Relaxed structures from a DFT study of Al substituting for Co at the coincidence interface of Si-terminated CoSi2(111) with Ru(0001)

They can include metastable forms and reference structures, such as a clean host or a free molecule. Learned potentials proposed many of the starting structures, and made any amorphous part.

A slab (Co35Ru52Si70), relaxed in r2SCAN with the first 34 atoms held:
157
Lattice="9.3964 3.255 0 -7.5171 6.51 0 0 0 34.78" pbc="T T F"
Ru 3.912 2.855 12.574
Ru 2.38 4.944 12.574
Ru 4.955 5.226 12.574
Ru -1.651 2.217 12.725
Ru 1.214 2.445 12.683
Ru 6.659 3.095 12.683
Ru -4.788 6.826 12.725
Ru 0.772 7.237 12.725
Ru 3.374 7.486 12.683
Ru -3.25 4.467 12.837
Ru -0.377 4.727 12.837
Ru -2.039 7.086 12.837
Ru 9.387 3.257 13.3
Si -0.111 2.362 14.631
Si -5.432 5.419 14.631
Si -1.889 5.427 14.641
Si -0.124 8.499 14.631
Si 3.792 1.951 14.658
Si 1.656 5.5 14.658
Si 5.798 5.575 14.658
Co 3.749 4.342 14.96
Co 1.771 1.116 15.12
Co 7.531 4.242 15.12
Co 1.944 7.668 15.12
Co -3.706 4.341 15.526
Co -0.04 4.396 15.526
Co -1.921 7.544 15.526
Si 1.897 3.27 16.08
Si 5.603 3.274 16.08
Si 9.387 3.257 16.092
Si 3.747 6.482 16.08
Si -1.857 3.215 16.226
Si -3.821 6.505 16.226
Si 0.011 6.56 16.226
Ru 1.298 0.908 6.504
Ru -3.039 2.942 6.517
Ru -0.306 3.17 6.519
Ru 2.448 3.412 6.503
Ru 5.206 3.676 6.503
Ru 7.95 3.931 6.504
Ru -4.63 5.183 6.52
Ru -1.886 5.425 6.522
Ru 0.841 5.671 6.517
Ru 3.6 5.933 6.503
Ru -3.463 7.665 6.516
Ru -0.722 7.922 6.518
Ru 2.006 8.181 6.504
Ru -1.592 2.255 8.539
Ru 1.123 2.482 8.517
Ru 3.912 2.736 8.513
Ru 6.674 2.993 8.517
Ru 9.387 3.256 8.533
Ru 2.28 5.003 8.514
Ru 5.059 5.282 8.514
Ru -4.779 6.754 8.539
Ru 0.709 7.266 8.538
Ru 3.455 7.546 8.517
Ru -3.184 4.534 8.562
Ru -0.466 4.75 8.562
Ru -2.012 6.995 8.561
Ru 2.43 3.394 10.542
Ru 5.231 3.674 10.542
Ru 3.588 5.96 10.542
Ru -3.04 2.961 10.634
Ru 0.824 5.664 10.634
Ru -3.448 7.659 10.634
Ru 1.266 0.893 10.66
Ru -0.296 3.168 10.681
Ru 7.978 3.916 10.661
Ru -4.642 5.178 10.681
Ru -1.888 5.428 10.722
Ru -0.728 7.937 10.682
Ru 2.003 8.217 10.66
Si 3.748 4.343 17.513
Si 1.848 1.097 17.562
Si 7.508 4.319 17.562
Si 1.888 7.611 17.562
Si -3.768 4.338 17.752
Si -0.008 4.346 17.752
Si -1.894 7.598 17.752
Co 1.916 3.243 18.367
Co 5.615 3.305 18.368
Co 9.385 3.257 18.36
Co 3.713 6.478 18.368
Co -1.884 3.211 18.473
Co -3.811 6.53 18.473
Co 0.027 6.539 18.474
Si 0.027 2.157 19.181
Si 3.766 2.192 19.205
Si -5.679 5.401 19.182
Si -1.89 5.426 19.214
Si 1.878 5.398 19.204
Si 5.6 5.432 19.205
Si -0.018 8.72 19.182
Si 1.877 3.251 20.704
Si 5.627 3.267 20.704
Si 9.386 3.256 20.693
Si 3.739 6.506 20.704
Si -1.89 3.254 20.761
Si -3.772 6.512 20.76
Si -0.01 6.513 20.761
Co 0.001 2.163 21.476
Co 3.755 2.177 21.497
Co -5.661 5.417 21.477
Co -1.891 5.425 21.504
Co 1.87 5.415 21.496
Co 5.616 5.429 21.497
Co -0.011 8.694 21.477
Si 1.872 1.079 22.242
Si 7.507 4.345 22.243
Si 1.861 7.592 22.243
Si -3.779 4.341 22.251
Si -0.01 4.331 22.251
Si 3.746 4.339 22.25
Si -1.886 7.6 22.251
Si -0.007 2.165 23.786
Si 3.751 2.167 23.799
Si -5.654 5.419 23.787
Si -1.891 5.422 23.802
Si 1.867 5.418 23.799
Si 5.624 5.424 23.8
Si -0.012 8.683 23.787
Co 1.872 1.078 24.544
Co 7.507 4.342 24.545
Co 1.863 7.589 24.546
Co -3.773 4.339 24.552
Co -0.012 4.332 24.552
Co 3.747 4.335 24.552
Co -1.886 7.592 24.552
Si 1.869 3.246 25.335
Si -1.892 3.252 25.342
Si 5.631 3.251 25.334
Si -3.765 6.505 25.341
Si -0.011 6.501 25.342
Si 3.745 6.506 25.334
Si 1.869 9.759 25.328
Si 1.869 1.08 26.849
Si 7.505 4.338 26.85
Si 1.865 7.59 26.85
Si -3.77 4.337 26.853
Si -0.013 4.336 26.853
Si 3.747 4.335 26.855
Si -1.891 7.59 26.853
Co -1.891 3.249 27.63
Co 1.868 3.247 27.621
Co 5.628 3.25 27.62
Co -3.77 6.504 27.628
Co -0.011 6.504 27.63
Co 3.746 6.504 27.62
Co 1.868 9.759 27.614
Si -0.011 2.163 28.276
Si 3.748 2.164 28.277
Si -5.651 5.419 28.275
Si -1.891 5.419 28.283
Si 1.867 5.418 28.277
Si 5.626 5.42 28.277
Si -0.01 8.675 28.276
